Relaxed surfaces of Y2Au2Zn15 (R-3m)

Miller indices refer to the conventional cell with roughly a = 8.9 Å, c = 13.2 Å. A slab's termination, or an adsorbate's site, needn't be the most stable one. Unless it was free, the lattice is the bulk crystal's, which may come from another functional.

A (0001) slab with C added as an adsorbate (4 Au, 1 C, 4 Y and 30 Zn atoms), relaxed in RPBE with the first 19 atoms held:
39
Lattice="9.1438 0 0 -4.5719 7.9187 0 0 0 22.8345" pbc="T T F"
Au 0 5.279 6.572
Au 0 0 6.712
Zn 0 2.638 6.818
Zn -2.287 6.6 6.818
Zn 2.287 6.6 6.818
Zn 2.343 1.353 7.046
Zn 6.801 1.353 7.046
Zn 4.572 5.213 7.046
Zn 4.572 0.027 7.295
Zn 2.309 3.946 7.295
Zn 6.835 3.946 7.295
Y 4.572 2.64 9.293
Zn 2.71 0 9.377
Zn 6.434 0 9.377
Zn -1.355 2.347 9.377
Zn 1.355 2.347 9.377
Zn -3.217 5.572 9.377
Zn 3.217 5.572 9.377
Y 0 5.279 9.46
Au 4.529 7.894 10.436
Zn -2.203 4.007 11.325
Zn 2.23 3.942 11.383
Zn -0.042 7.879 11.383
Zn 2.228 1.286 11.637
Zn 6.778 1.416 11.645
Zn 4.615 5.162 11.645
Zn 2.204 6.552 11.691
Zn -0.017 2.718 11.866
Zn -2.227 6.545 11.866
Au 4.525 2.613 12.726
Y 0.193 5.391 13.623
Y 4.366 7.8 13.564
C 2.289 6.601 13.828
Zn 3.131 0.243 13.985
Zn 5.806 0.432 14.018
Zn 1.776 2.59 13.985
Zn 7.352 2.739 13.985
Zn 3.277 4.812 14.018
Zn 6.048 4.997 13.985

A (0001) slab with O added as an adsorbate (4 Au, 1 O, 4 Y and 30 Zn atoms), relaxed in RPBE with the first 19 atoms held:
39
Lattice="9.1438 0 0 -4.5719 7.9187 0 0 0 22.8345" pbc="T T F"
Au 0 5.279 6.572
Au 0 0 6.712
Zn 0 2.638 6.818
Zn -2.287 6.6 6.818
Zn 2.287 6.6 6.818
Zn 2.343 1.353 7.046
Zn 6.801 1.353 7.046
Zn 4.572 5.213 7.046
Zn 4.572 0.027 7.295
Zn 2.309 3.946 7.295
Zn 6.835 3.946 7.295
Y 4.572 2.64 9.293
Zn 2.71 0 9.377
Zn 6.434 0 9.377
Zn -1.355 2.347 9.377
Zn 1.355 2.347 9.377
Zn -3.217 5.572 9.377
Zn 3.217 5.572 9.377
Y 0 5.279 9.46
Au 4.572 7.909 10.385
Zn 0 7.912 11.31
Zn -2.206 3.991 11.397
Zn 2.206 3.991 11.397
Zn 4.572 5.262 11.639
Zn 2.285 1.345 11.711
Zn 6.859 1.345 11.711
Zn 0 2.729 11.832
Zn -2.223 6.577 11.822
Zn 2.223 6.577 11.822
Au 4.572 2.633 12.467
Y 4.572 7.913 13.508
Y 0 5.546 13.717
Zn 3.209 4.833 13.942
Zn 5.935 4.833 13.942
Zn -1.54 2.747 14.146
Zn 1.54 2.747 14.146
Zn 3.02 0.584 14.19
Zn 6.124 0.584 14.19
O 0 7.388 14.724

A (0001) slab with O added as an adsorbate (4 Au, 1 O, 4 Y and 30 Zn atoms), relaxed in RPBE with the first 19 atoms held:
39
Lattice="9.1438 0 0 -4.5719 7.9187 0 0 0 22.8345" pbc="T T F"
Au 0 5.279 6.572
Au 0 0 6.712
Zn 0 2.638 6.818
Zn -2.287 6.6 6.818
Zn 2.287 6.6 6.818
Zn 2.343 1.353 7.046
Zn 6.801 1.353 7.046
Zn 4.572 5.213 7.046
Zn 4.572 0.027 7.295
Zn 2.309 3.946 7.295
Zn 6.835 3.946 7.295
Y 4.572 2.64 9.293
Zn 2.71 0 9.377
Zn 6.434 0 9.377
Zn -1.355 2.347 9.377
Zn 1.355 2.347 9.377
Zn -3.217 5.572 9.377
Zn 3.217 5.572 9.377
Y 0 5.279 9.46
Au 0.005 0.003 10.635
Zn -2.231 3.991 11.382
Zn 2.229 4 11.426
Zn 0.006 7.849 11.426
Zn 2.343 1.353 11.584
Zn 6.844 1.311 11.686
Zn 4.557 5.272 11.686
Zn 2.241 6.573 11.813
Zn 0.003 2.692 11.864
Zn -2.239 6.575 11.864
Au 4.561 2.633 12.496
Y -0.013 5.271 13.516
Y 0.209 0.121 13.796
Zn 7.169 2.635 13.998
Zn 5.866 4.891 13.998
Zn 6.112 0.105 14.118
Zn 3.514 0.264 14.075
Zn 1.985 2.911 14.075
Zn 3.147 5.241 14.118
O 1.806 1.042 14.791

A (0001) slab (4 Au, 4 Y and 30 Zn atoms), relaxed in RPBE with the first 19 atoms held:
38
Lattice="9.1438 0 0 -4.5719 7.9187 0 0 0 22.8345" pbc="T T F"
Au 0 5.279 6.572
Au 0 0 6.712
Zn 0 2.638 6.818
Zn -2.287 6.6 6.818
Zn 2.287 6.6 6.818
Zn 2.343 1.353 7.046
Zn 6.801 1.353 7.046
Zn 4.572 5.213 7.046
Zn 4.572 0.027 7.295
Zn 2.309 3.946 7.295
Zn 6.835 3.946 7.295
Y 4.572 2.64 9.293
Zn 2.71 0 9.377
Zn 6.434 0 9.377
Zn -1.355 2.347 9.377
Zn 1.355 2.347 9.377
Zn -3.217 5.572 9.377
Zn 3.217 5.572 9.377
Y 0 5.279 9.46
Au 0 0.001 10.42
Zn -2.229 3.996 11.411
Zn 2.229 3.996 11.411
Zn 0 7.857 11.41
Zn 2.283 1.32 11.67
Zn 6.861 1.32 11.67
Zn 4.572 5.286 11.671
Zn 0 2.711 11.844
Zn -2.227 6.568 11.847
Zn 2.227 6.568 11.847
Au 4.572 2.645 12.447
Y 0 0.009 13.564
Y 0 5.286 13.579
Zn 3.24 0.294 14.019
Zn 5.904 0.294 14.019
Zn 1.874 2.67 14.017
Zn 7.27 2.67 14.017
Zn 3.203 4.976 14.021
Zn 5.941 4.976 14.021
